Relaxed surfaces of Sc2PdAl8 (P4/mmm)

Miller indices refer to the conventional cell with roughly a = 4.2 Å, c = 10.9 Å. A slab's termination, or an adsorbate's site, needn't be the most stable one. Unless it was free, the lattice is the bulk crystal's, which may come from another functional.

A (113) slab (40 Al, 5 Pd and 10 Sc atoms), relaxed in r2SCAN:
55
Lattice="5.8948 0 0 2.9474 13.9671 0 0 0 24.5102" pbc="T T F"
Al 1.41 0.138 7.342
Al 4.485 0.138 7.342
Al 2.948 2.605 7.479
Sc 5.895 2.59 7.644
Al 1.514 5.063 7.618
Al 4.382 5.063 7.617
Al 5.895 7.64 7.749
Al 4.41 10.089 7.715
Al 7.381 10.09 7.714
Pd 5.895 12.146 7.719
Sc 2.948 7.604 7.856
Al 4.4 12.24 9.628
Al 7.389 12.24 9.629
Al 5.895 0.713 9.816
Sc 2.948 0.761 9.865
Al 1.512 3.257 9.979
Al 4.383 3.258 9.979
Pd 2.947 10.214 9.971
Al 2.948 5.761 10.119
Sc 5.895 5.71 10.16
Al 4.465 8.227 10.156
Al 7.325 8.226 10.157
Al 4.414 10.387 11.991
Al 7.375 10.387 11.99
Sc 2.947 12.846 12.096
Al 5.895 12.82 12.051
Al 1.474 1.386 12.255
Al 4.421 1.386 12.255
Pd 5.895 8.369 12.255
Sc 2.947 3.893 12.414
Al 5.895 3.919 12.459
Al 1.481 6.352 12.52
Al 4.414 6.352 12.52
Al 4.465 8.513 14.353
Al 7.324 8.512 14.354
Al 2.947 10.978 14.391
Sc 5.895 11.029 14.35
Pd 2.948 6.525 14.539
Al 4.383 13.482 14.531
Al 7.406 13.481 14.531
Sc 5.895 2.01 14.646
Al 2.947 2.059 14.694
Al 1.495 4.499 14.882
Al 4.4 4.499 14.881
Sc 2.947 9.135 16.654
Pd 5.895 4.593 16.792
Al 1.485 6.65 16.795
Al 4.409 6.649 16.797
Al 5.894 9.099 16.761
Sc 2.947 0.182 16.866
Al 4.381 11.675 16.892
Al 7.407 11.676 16.893
Al 5.894 0.167 17.031
Al 1.538 2.634 17.168
Al 4.357 2.634 17.168

A (100) slab (24 Al, 3 Pd and 6 Sc atoms), relaxed in r2SCAN with the first 11 atoms held:
33
Lattice="4.1682 0 0 0 10.8119 0 0 0 25.3206" pbc="T T F"
Pd 0 0 11.618
Al 2.084 1.42 11.618
Sc 0 3.401 11.618
Al 2.084 5.406 11.618
Sc 0 7.411 11.618
Al 2.084 9.392 11.618
Al 0 1.42 13.702
Al 2.084 3.344 13.702
Al 0 5.406 13.702
Al 2.084 7.468 13.702
Al 0 9.392 13.702
Al 2.084 1.411 7.397
Al 2.084 9.401 7.397
Pd 0 0 7.469
Sc 0 3.402 7.458
Sc 0 7.41 7.458
Al 2.084 5.406 7.613
Al 0 1.408 9.494
Al 2.084 3.339 9.516
Al 0 5.406 9.541
Al 2.084 7.473 9.516
Al 0 9.404 9.494
Pd 0 0 15.801
Sc 0 3.389 15.763
Al 2.084 5.406 15.826
Sc 0 7.423 15.763
Al 2.084 1.419 15.856
Al 2.084 9.393 15.856
Al 2.084 3.337 17.881
Al 0 5.406 17.867
Al 2.084 7.475 17.881
Al 0 1.42 17.995
Al 0 9.392 17.995

A (112) slab (64 Al, 8 Pd and 16 Sc atoms), relaxed in r2SCAN:
88
Lattice="11.7895 0 0 0 12.3145 0 0 0 25.251" pbc="T T F"
Pd 0 12.18 7.52
Al 1.479 10.239 7.919
Al 10.311 10.239 7.919
Al 4.539 10.202 8.058
Al 7.251 10.202 8.058
Al 5.895 7.826 8.344
Al 0 7.875 8.317
Sc 2.941 7.852 8.461
Sc 8.848 7.852 8.461
Al 1.506 5.365 8.698
Al 4.384 5.366 8.714
Al 7.406 5.366 8.714
Al 10.283 5.365 8.698
Al 2.973 2.942 8.961
Al 8.816 2.942 8.961
Sc 0 2.932 9.054
Al 4.511 0.547 9.249
Al 7.279 0.547 9.249
Sc 5.895 2.972 9.152
Al 1.515 0.562 9.27
Al 10.275 0.562 9.27
Pd 3.005 10.955 9.962
Pd 8.784 10.955 9.962
Al 1.45 8.997 10.565
Al 4.455 8.951 10.622
Al 7.335 8.951 10.622
Al 10.339 8.997 10.565
Al 2.947 6.529 11.017
Al 8.843 6.529 11.017
Sc 0 6.506 11.063
Sc 5.895 6.482 11.125
Al 1.507 4.032 11.272
Al 4.38 4.038 11.314
Al 7.41 4.038 11.314
Al 10.283 4.032 11.272
Al 0 1.517 11.563
Al 5.895 1.521 11.633
Sc 2.957 1.546 11.692
Sc 8.832 1.546 11.692
Al 1.489 11.439 11.928
Al 10.3 11.439 11.928
Al 4.434 11.428 11.974
Al 7.356 11.428 11.974
Pd 0 9.51 12.589
Pd 5.895 9.476 12.662
Al 4.406 7.546 13.323
Al 7.384 7.546 13.323
Al 1.461 7.557 13.277
Al 10.328 7.557 13.277
Al 0 5.15 13.618
Sc 2.937 5.125 13.559
Sc 8.852 5.125 13.559
Al 5.895 5.154 13.689
Al 1.515 2.633 13.937
Al 10.274 2.633 13.937
Al 4.388 2.639 13.979
Al 7.402 2.639 13.979
Sc 0 0.189 14.126
Al 2.948 0.142 14.234
Al 8.841 0.142 14.234
Sc 5.895 0.165 14.188
Al 1.44 10.034 14.629
Al 10.349 10.034 14.629
Al 4.445 9.989 14.686
Al 7.345 9.989 14.686
Pd 2.89 8.03 15.289
Pd 8.9 8.03 15.289
Al 1.384 6.124 16.002
Al 4.38 6.109 15.981
Al 7.41 6.109 15.981
Al 10.406 6.124 16.002
Sc 0 3.699 16.099
Sc 5.895 3.739 16.197
Al 2.922 3.729 16.29
Al 8.868 3.729 16.29
Al 1.511 1.305 16.537
Al 10.278 1.305 16.537
Al 4.389 1.305 16.553
Al 7.401 1.305 16.553
Sc 2.953 11.133 16.79
Sc 8.836 11.133 16.79
Al 5.895 11.111 16.934
Al 0 11.16 16.907
Al 1.356 8.784 17.193
Al 10.433 8.784 17.193
Al 4.416 8.746 17.332
Al 7.373 8.746 17.332
Pd 5.895 6.806 17.731

A (112) slab (32 Al, 4 Pd and 8 Sc atoms), relaxed in r2SCAN with the first 19 atoms held:
44
Lattice="5.8948 0 0 0 12.3145 0 0 0 24.6368" pbc="T T F"
Al 1.474 8.952 10.652
Al 4.421 8.952 10.652
Sc 0 6.506 10.997
Al 2.947 6.557 11.025
Al 1.474 4.041 11.332
Al 4.421 4.041 11.332
Al 0 1.525 11.638
Sc 2.947 1.575 11.666
Al 1.474 11.445 12.011
Al 4.421 11.445 12.011
Pd 0 9.493 12.626
Al 1.474 7.541 13.24
Al 4.421 7.541 13.24
Al 0 5.146 13.613
Sc 2.947 5.096 13.585
Al 1.474 2.63 13.919
Al 4.421 2.63 13.919
Al 2.947 0.114 14.226
Sc 0 0.165 14.254
Pd 0 12.193 7.55
Al 1.465 10.246 7.967
Al 4.43 10.246 7.967
Al 0 7.897 8.339
Sc 2.947 7.869 8.477
Al 1.515 5.363 8.688
Al 4.38 5.363 8.688
Al 2.947 2.956 8.979
Sc 0 2.941 9.102
Al 1.49 0.55 9.324
Al 4.405 0.55 9.324
Pd 2.947 10.925 10.034
Al 1.451 9.983 14.65
Al 4.444 9.983 14.65
Pd 2.947 7.978 15.277
Al 1.392 6.112 16
Al 4.502 6.112 16
Sc 0 3.7 16.107
Al 2.947 3.74 16.291
Al 1.528 1.308 16.557
Al 4.367 1.308 16.557
Sc 2.947 11.118 16.783
Al 0 11.092 16.94
Al 1.381 8.739 17.183
Al 4.514 8.739 17.183

A (215) slab (64 Al, 8 Pd and 16 Sc atoms), relaxed in r2SCAN with the first 33 atoms held:
88
Lattice="9.3204 0 0 0 14.2747 0 0 0 26.0921" pbc="T T F"
Al 5.592 0.165 10.98
Al 6.524 2.944 11.045
Pd 5.592 7.303 10.98
Al 7.456 5.619 11.201
Al 6.524 9.595 11.465
Sc 7.456 12.313 11.583
Al 8.388 0.774 11.686
Sc 0 3.509 11.789
Al 0.932 6.227 11.907
Al 0 10.204 12.171
Al 0.932 12.878 12.326
Al 1.864 1.382 12.392
Pd 1.864 8.52 12.392
Al 2.796 4.161 12.457
Al 3.728 6.836 12.613
Al 2.796 10.812 12.876
Sc 3.728 13.53 12.995
Al 4.66 1.991 13.098
Sc 5.592 4.727 13.201
Al 6.524 7.445 13.319
Al 5.592 11.421 13.582
Al 6.524 14.095 13.738
Al 7.456 2.6 13.804
Pd 7.456 9.737 13.804
Al 8.388 5.379 13.869
Al 0 8.053 14.025
Al 8.388 12.029 14.288
Sc 0 0.473 14.406
Al 0.932 3.208 14.509
Sc 1.864 5.944 14.612
Al 2.796 8.662 14.731
Al 1.864 12.638 14.994
Al 2.796 1.038 15.15
Al 1.149 11.447 7.503
Al 2.926 2.56 7.56
Sc 1.899 14.185 7.563
Al 2.859 9.263 8.119
Al 3.802 12.102 8.138
Al 4.708 0.503 8.215
Pd 3.746 4.829 8.216
Al 2.045 6.64 8.185
Al 5.654 3.195 8.267
Al 4.765 7.168 8.433
Sc 5.613 9.903 8.806
Al 6.495 12.672 8.777
Sc 7.466 1.11 8.978
Al 8.263 3.878 8.991
Al 7.474 7.749 9.168
Al 8.392 10.432 9.407
Al 9.274 13.21 9.441
Al 0.922 1.75 9.554
Pd 0.003 6.076 9.587
Al 1.825 4.347 9.683
Al 0.909 8.409 9.94
Sc 1.858 11.133 10.276
Al 2.826 13.859 10.266
Sc 3.72 2.305 10.446
Al 4.692 5.027 10.424
Al 3.698 8.937 10.699
Al 4.674 11.694 10.888
Al 3.746 3.838 15.244
Pd 3.715 10.953 15.182
Al 4.654 6.57 15.289
Al 5.604 9.306 15.454
Sc 5.6 1.686 15.758
Al 4.638 13.225 15.764
Al 6.495 4.404 15.908
Sc 7.47 7.105 16.028
Al 8.415 9.815 16.329
Al 7.492 13.909 16.492
Al 8.403 2.224 16.632
Pd 9.309 12.17 16.605
Al 0.057 5.021 16.72
Al 0.958 7.82 16.74
Al 1.849 10.515 17.022
Al 1.055 0.096 17.194
Sc 1.852 2.856 17.214
Al 2.808 5.588 17.428
Sc 3.709 8.366 17.363
Al 4.538 11.112 17.742
Al 3.661 0.792 17.931
Al 4.597 3.474 17.987
Al 5.453 6.137 17.986
Al 6.383 9.056 18.02
Al 7.27 11.644 18.017
Pd 5.575 13.453 17.975
Al 6.425 1.445 18.623
Sc 7.396 4.094 18.554

A (313) slab (72 Al, 9 Pd and 18 Sc atoms), relaxed in r2SCAN:
99
Lattice="11.5876 0 0 -1.4994 13.0955 0 0 0 25.0659" pbc="T T F"
Al 0.679 0.846 7.41
Al -0.204 7.503 7.422
Sc 1.826 9.481 7.541
Al 2.418 3.036 7.598
Sc 6.941 0.827 7.704
Al 4.303 5.086 7.721
Pd 9.961 5.475 7.723
Al 6.107 7.242 7.719
Al 3.432 11.869 7.711
Al 8.702 3.211 7.825
Al 8.688 8.049 7.956
Al -0.21 3.437 8.428
Al -0.824 9.873 8.507
Al 0.876 12.077 8.617
Al 4.231 1.205 8.748
Pd 10.088 1.248 8.688
Sc 1.638 5.583 8.736
Sc 5.432 9.946 8.744
Al 7.334 12.121 8.743
Al 3.594 7.68 8.826
Al 6.168 3.365 8.893
Al 7.889 5.565 9.024
Al 9.913 12.395 9.708
Pd 8.603 10.16 9.791
Sc 1.659 1.551 10.049
Al 10.633 5.939 9.962
Al 0.898 8.097 9.971
Al 2.825 10.302 10.049
Al 3.515 3.732 10.11
Al 4.729 12.483 10.116
Al 8.025 1.574 10.174
Sc 5.377 5.878 10.297
Al 7.191 8.093 10.264
Al 10.621 1.932 11.035
Al 9.918 8.448 11.132
Al 0.849 4.129 11.169
Sc 0.171 10.639 11.215
Al 2.064 12.83 11.244
Al 2.762 6.305 11.326
Al 6.542 10.692 11.277
Sc 5.422 1.95 11.446
Al 7.285 4.147 11.424
Pd 8.578 6.325 11.438
Al 4.704 8.506 11.377
Al 9.139 10.957 12.239
Al 0.852 0.094 12.35
Al 9.901 4.468 12.425
Al 2.795 2.31 12.533
Pd 8.589 2.31 12.533
Sc 0.148 6.673 12.486
Al 2.045 8.858 12.533
Al 7.277 0.152 12.641
Sc 3.942 11.043 12.58
Al 4.738 4.526 12.716
Al 6.539 6.758 12.826
Al 9.892 0.473 13.642
Sc 0.168 2.67 13.62
Pd 7.1 11.391 13.628
Al -0.614 9.209 13.689
Al 1.329 11.411 13.74
Al 2.026 4.886 13.822
Al 9.136 7.023 13.789
Al 4.741 0.491 13.897
Sc 3.92 7.077 13.851
Al 5.76 9.268 13.934
Al 6.557 2.688 14.031
Al 8.487 9.623 14.802
Sc -1.286 11.838 14.769
Al 9.152 3.046 14.892
Al 2.075 0.888 14.956
Sc 3.931 3.069 15.017
Al 10.949 5.232 14.95
Al 1.265 7.414 15.017
Al 3.193 9.618 15.095
Al 5.045 11.777 15.103
Pd 7.075 7.555 15.275
Al 5.765 5.321 15.358
Al 7.789 12.151 16.042
Al 11.009 1.255 16.172
Al 0.497 10.036 16.239
Al 1.359 3.415 16.318
Al 8.345 5.595 16.323
Sc 10.247 7.769 16.322
Sc 2.453 12.133 16.33
Pd 7.089 3.372 16.378
Al 3.214 5.638 16.448
Al 5.801 1.183 16.638
Al 4.915 7.843 16.559
Al 6.99 9.667 17.11
Al 8.475 1.409 17.241
Al 9.571 10.474 17.346
Pd 5.717 12.24 17.342
Al -0.213 12.63 17.345
Sc 10.237 3.794 17.361
Al 0.659 5.847 17.355
Al 3.172 1.584 17.468
Sc 2.265 8.235 17.525
Al 4.295 10.213 17.644
Al 4.911 3.774 17.656

A (114) slab (48 Al, 6 Pd and 12 Sc atoms), relaxed in r2SCAN with the first 26 atoms held:
66
Lattice="5.8948 0 0 0 15.9966 0 0 0 26.3713" pbc="T T F"
Al 1.474 14.22 10.953
Al 4.421 14.22 10.953
Sc 0 0.664 11.434
Al 2.947 0.703 11.477
Al 1.474 3.09 11.899
Al 4.421 3.09 11.899
Pd 2.947 5.135 11.949
Al 1.474 7.181 11.999
Al 4.421 7.181 11.999
Al 2.947 9.568 12.421
Sc 0 9.607 12.464
Al 1.474 12.048 12.945
Al 4.421 12.048 12.945
Sc 2.947 14.489 13.426
Al 0 14.527 13.469
Al 1.474 0.917 13.891
Al 4.421 0.917 13.891
Pd 0 2.963 13.941
Al 1.474 5.009 13.991
Al 4.421 5.009 13.991
Al 0 7.396 14.413
Sc 2.947 7.434 14.456
Al 1.474 9.875 14.937
Al 4.421 9.875 14.937
Sc 0 12.316 15.418
Al 2.947 12.355 15.461
Sc 0 5.05 7.499
Al 2.947 5.218 7.479
Al 1.468 7.528 7.765
Al 4.427 7.528 7.765
Al 1.415 11.536 7.903
Al 4.48 11.536 7.903
Pd 2.947 9.569 8.039
Al 2.947 13.942 8.373
Sc 0 13.906 8.543
Al 1.519 0.338 8.866
Al 4.376 0.338 8.866
Al 0 2.842 9.435
Sc 2.947 2.849 9.406
Al 1.518 5.306 9.86
Al 4.377 5.306 9.86
Al 1.46 9.348 9.945
Al 4.435 9.348 9.945
Pd 0 7.294 9.979
Al 0 11.735 10.437
Sc 2.947 11.786 10.503
Pd 2.947 0.796 15.933
Al 1.43 2.783 16.024
Al 4.465 2.783 16.024
Al 1.492 14.744 15.959
Al 4.403 14.744 15.959
Al 2.947 5.182 16.352
Sc 0 5.294 16.388
Al 1.468 7.742 17.068
Al 4.427 7.742 17.068
Sc 2.947 10.189 17.365
Al 0 10.136 17.511
Pd 0 14.551 17.87
Al 1.528 12.571 18.011
Al 4.367 12.571 18.011
Al 1.485 0.561 18.191
Al 4.409 0.561 18.191
Sc 2.947 3.025 18.394
Al 0 3.037 18.52
Al 1.583 5.471 18.747
Al 4.312 5.471 18.747

A (001) slab (16 Al, 2 Pd and 4 Sc atoms), relaxed in r2SCAN with the first 8 atoms held:
22
Lattice="5.8948 0 0 0 5.8948 0 0 0 23.7878" pbc="T T F"
Al 1.474 1.474 10.29
Al 4.421 1.474 10.29
Al 1.474 4.421 10.29
Al 4.421 4.421 10.29
Al 2.947 0 12.214
Al 0 2.947 12.214
Sc 0 0 12.271
Sc 2.947 2.947 12.271
Al 1.979 0.969 7.595
Al 4.926 1.979 7.595
Al 0.969 3.916 7.595
Al 3.916 4.926 7.595
Pd 0 0 8.812
Pd 2.947 2.947 8.812
Al 1.474 1.474 14.314
Al 4.421 1.474 14.314
Al 1.474 4.421 14.314
Al 4.421 4.421 14.314
Al 2.947 0 16.23
Al 0 2.947 16.23
Sc 0 0 16.321
Sc 2.947 2.947 16.321

A (215) slab (64 Al, 8 Pd and 16 Sc atoms), relaxed in r2SCAN with the first 33 atoms held:
88
Lattice="9.3204 0 0 0 14.2747 0 0 0 26.0771" pbc="T T F"
Al 4.66 11.661 11.017
Al 5.592 0.165 11.083
Al 6.524 2.944 11.148
Pd 5.592 7.303 11.083
Al 7.456 5.619 11.304
Al 6.524 9.595 11.568
Sc 7.456 12.313 11.686
Al 8.388 0.774 11.789
Sc 0 3.509 11.892
Al 0.932 6.227 12.01
Al 0 10.204 12.274
Al 0.932 12.878 12.429
Al 1.864 1.382 12.495
Pd 1.864 8.52 12.495
Al 2.796 4.161 12.56
Al 3.728 6.836 12.716
Al 2.796 10.812 12.98
Sc 3.728 13.53 13.098
Al 4.66 1.991 13.201
Sc 5.592 4.727 13.304
Al 6.524 7.445 13.422
Al 5.592 11.421 13.685
Al 6.524 14.095 13.841
Al 7.456 2.6 13.907
Pd 7.456 9.737 13.907
Al 8.388 5.379 13.972
Al 0 8.053 14.128
Al 8.388 12.029 14.391
Sc 0 0.473 14.509
Al 0.932 3.208 14.612
Sc 1.864 5.944 14.715
Al 2.796 8.662 14.834
Al 1.864 12.638 15.097
Al 1.113 11.39 7.531
Sc 0.07 8.7 7.558
Al 2.912 2.546 7.681
Sc 1.895 14.172 7.681
Al 1.976 6.583 8.08
Al 2.836 9.238 8.151
Al 3.78 12.081 8.24
Al 4.695 0.492 8.322
Pd 3.735 4.818 8.314
Al 5.652 3.193 8.384
Al 4.692 7.146 8.571
Sc 5.614 9.876 8.886
Al 6.459 12.665 8.899
Sc 7.46 1.099 9.078
Al 8.268 3.861 9.096
Al 7.384 7.676 9.3
Al 8.382 10.475 9.539
Pd 9.304 6.086 9.632
Al 9.29 13.217 9.561
Al 0.92 1.751 9.66
Al 1.823 4.383 9.793
Al 0.951 8.358 10.167
Sc 1.848 11.112 10.352
Al 2.838 13.849 10.369
Al 4.699 5.027 10.52
Sc 3.722 2.317 10.553
Al 3.71 8.942 10.812
Al 2.795 1.027 15.251
Al 3.753 3.84 15.347
Pd 3.715 10.952 15.296
Al 4.655 6.573 15.372
Al 5.597 9.308 15.547
Sc 5.592 1.681 15.827
Al 4.648 13.216 15.868
Sc 7.465 7.133 16.087
Al 6.552 4.385 16.187
Al 8.43 9.831 16.42
Al 7.496 13.934 16.613
Pd 9.306 12.196 16.711
Al 8.392 2.286 16.776
Al 9.295 4.966 16.816
Al 0.941 7.815 16.863
Al 1.845 10.526 17.129
Al 1.021 0.131 17.319
Sc 1.866 2.854 17.273
Sc 3.701 8.36 17.467
Al 2.791 5.587 17.558
Al 4.544 11.095 17.863
Al 3.657 0.795 18.029
Al 4.585 3.477 18.026
Al 5.448 6.145 17.993
Al 6.399 9.044 18.094
Al 7.28 11.653 18.128
Pd 5.565 13.442 18.079
Al 6.383 1.467 18.632

A (223) slab (64 Al, 8 Pd and 16 Sc atoms), relaxed in r2SCAN with the first 34 atoms held:
88
Lattice="5.8948 0 0 2.9474 23.3618 0 0 0 25.6678" pbc="T T F"
Sc 5.895 0.917 10.783
Pd 2.947 8.892 10.86
Sc 5.895 16.867 10.937
Al 2.947 16.92 10.959
Al 4.421 21.887 11.398
Al 7.368 21.887 11.398
Al 4.421 14.454 11.542
Al 7.368 14.454 11.542
Al 1.474 7.02 11.687
Al 4.421 7.02 11.687
Sc 2.947 12.04 12.148
Al 5.895 11.987 12.126
Pd 5.895 20.015 12.224
Sc 5.895 4.628 12.301
Al 2.947 4.681 12.323
Al 1.474 9.648 12.762
Al 4.421 9.648 12.762
Al 1.474 2.215 12.906
Al 4.421 2.215 12.906
Al 4.421 18.143 13.051
Al 7.368 18.143 13.051
Al 2.947 23.11 13.49
Sc 5.895 23.163 13.512
Pd 5.895 7.776 13.588
Sc 2.947 15.751 13.665
Al 5.895 15.804 13.687
Al 4.421 20.772 14.126
Al 7.368 20.772 14.126
Al 4.421 13.338 14.27
Al 7.368 13.338 14.27
Al 1.474 5.905 14.415
Al 4.421 5.905 14.415
Al 2.947 10.872 14.854
Sc 5.895 10.925 14.876
Al 1.386 4.318 7.632
Al 4.509 4.318 7.632
Al 4.51 20.253 7.599
Al 7.28 20.253 7.599
Al 5.895 1.95 7.938
Sc 2.947 2.011 8.126
Al 5.895 17.943 8.108
Pd 5.895 9.947 8.232
Sc 2.947 17.938 8.27
Al 4.505 22.981 8.503
Al 7.285 22.981 8.503
Al 4.371 15.483 8.774
Al 7.419 15.483 8.774
Al 1.482 8.079 8.851
Al 4.413 8.079 8.851
Al 2.947 13.119 9.333
Sc 5.895 13.121 9.445
Pd 2.947 21.223 9.428
Al 5.895 5.799 9.484
Sc 2.947 5.711 9.643
Al 1.497 10.774 9.938
Al 4.398 10.774 9.938
Al 1.432 3.303 10.197
Al 4.463 3.303 10.197
Al 4.45 19.302 10.259
Al 7.339 19.302 10.259
Al 2.947 0.845 10.758
Sc 2.947 3.554 14.942
Al 5.895 3.577 15.037
Pd 2.947 18.876 14.959
Al 1.447 8.5 15.543
Al 4.447 8.5 15.543
Al 1.518 1.133 15.68
Al 4.377 1.133 15.68
Al 4.405 17.02 15.886
Al 7.384 17.02 15.886
Sc 2.947 22.109 16.196
Al 5.895 22.015 16.275
Pd 2.947 6.599 16.372
Sc 5.895 14.663 16.359
Al 2.947 14.67 16.488
Al 4.42 19.771 16.947
Al 7.369 19.771 16.947
Al 4.372 12.309 17.043
Al 7.417 12.309 17.043
Al 1.399 4.786 17.234
Al 4.495 4.786 17.234
Sc 2.947 9.849 17.539
Pd 5.895 17.889 17.569
Sc 5.895 2.396 17.71
Al 5.895 9.84 17.703
Al 2.947 2.556 17.755
Al 1.388 7.52 18.205
Al 4.507 7.52 18.205

A (114) slab (48 Al, 6 Pd and 12 Sc atoms), relaxed in r2SCAN with the first 27 atoms held:
66
Lattice="5.8948 0 0 0 15.9966 0 0 0 26.4306" pbc="T T F"
Al 0 14.527 11.012
Sc 2.947 14.489 10.97
Al 1.474 0.917 11.434
Al 4.421 0.917 11.434
Pd 0 2.963 11.485
Al 1.474 5.009 11.535
Al 4.421 5.009 11.535
Al 0 7.396 11.957
Sc 2.947 7.434 11.999
Al 1.474 9.875 12.481
Al 4.421 9.875 12.481
Sc 0 12.316 12.962
Al 2.947 12.355 13.004
Al 1.474 14.742 13.426
Al 4.421 14.742 13.426
Pd 2.947 0.791 13.477
Al 1.474 2.837 13.527
Al 4.421 2.837 13.527
Al 2.947 5.223 13.949
Sc 0 5.262 13.991
Al 1.474 7.703 14.473
Al 4.421 7.703 14.473
Sc 2.947 10.144 14.954
Al 0 10.183 14.996
Al 1.474 12.57 15.418
Al 4.421 12.57 15.418
Pd 0 14.615 15.469
Al 1.526 9.443 7.385
Al 4.369 9.443 7.385
Al 1.347 5.392 7.551
Al 4.548 5.392 7.551
Pd 0 7.479 7.635
Al 0 11.809 7.88
Sc 2.947 11.769 8.083
Al 1.429 14.188 8.401
Al 4.465 14.188 8.401
Al 2.947 0.752 8.949
Sc 0 0.63 9.034
Al 1.436 3.085 9.299
Al 4.459 3.085 9.299
Pd 2.947 5.114 9.453
Al 1.5 7.224 9.558
Al 4.395 7.224 9.558
Sc 0 9.622 10.02
Al 2.947 9.605 9.978
Al 1.428 12.075 10.471
Al 4.467 12.075 10.471
Al 1.508 0.623 15.56
Al 4.387 0.623 15.56
Sc 2.947 3.108 15.927
Al 0 3.07 15.977
Al 1.447 5.532 16.484
Al 4.448 5.532 16.484
Sc 0 7.976 16.997
Al 2.947 8.071 17.038
Pd 2.947 12.41 17.357
Al 1.403 10.451 17.511
Al 4.492 10.451 17.511
Al 1.462 14.416 17.702
Al 4.433 14.416 17.702
Sc 0 0.9 17.93
Al 2.947 0.856 18.039
Al 1.463 3.379 18.512
Al 4.432 3.379 18.512
Al 0 5.67 18.927
Sc 2.947 5.862 18.878
